Tetragonal Ba2Zn2As2O from first principles

Ba2Zn2As2O was built from Ba2Ca2As2O (I4/mmm; itself a constructed crystal) by replacing Ca by Zn.

Method
r2SCAN: meta-GGA DFT (VASP), gave the structure
PBEsol: plane-wave DFT (VASP), relaxed for itself
MACE-MPA-0: machine-learned potential, relaxed for itself

Computing times, on virtual CPUs of a shared Intel Xeon server
Method | k-points | One run
r2SCAN (VASP) | 9×9×9 | not given
r2SCAN (GPAW) | 9×9×9 | 23 min on 8 CPUs
PBEsol (VASP) | 9×9×9 | not given
MS-PBEl (VASP) | 9×9×9 | not given
HSE06 (VASP) | 8×8×8 | not given
MACE-MPA-0 | n/a | under 1 s on 1 CPU
One run is the wall time to compute the 7-atom cell from scratch, at fixed geometry with those k-points, plus any analysis of its bands, orbitals and charges, which differs between methods. HSE06 (VASP) takes its exact exchange from every second k-point along each axis.

A machine-learned potential finds that this structure, once disturbed, distorts and gains at least 187 meV per atom. The density of states is a broadened average over interpolated bands, and can be 20% or more from the value at the Fermi level itself.

Structure
The crystal is tetragonal, I4/mmm (No. 139), with a = 4.438 Å, c = 16.614 Å. Its sites are O 2a (0, 0, 0); Zn 4c (0, 1/2, 0); As 4e (0, 0, 0.3926); Ba 4e (0, 0, 0.1564).

Properties
Property | Method and value
Formation energy (eV/atom) | r2SCAN gives −1.110, PBEsol gives −0.983, MACE-MPA-0 gives −0.961
Volume per atom (Å³) | r2SCAN gives 23.37, PBEsol gives 22.69, MACE-MPA-0 gives 23.59
Bulk modulus (GPa) | MACE-MPA-0 gives 33
Density of states at E_F (states/eV per atom) | r2SCAN gives 0.19, PBEsol gives 0.25

It has no band gap in r2SCAN, and the states at the Fermi level are mainly As p. It has none in HSE06 either.

Stability
At 0 K, MACE-MPA-0 finds it unstable, with imaginary vibration at the zone centre (down to 94i cm⁻¹).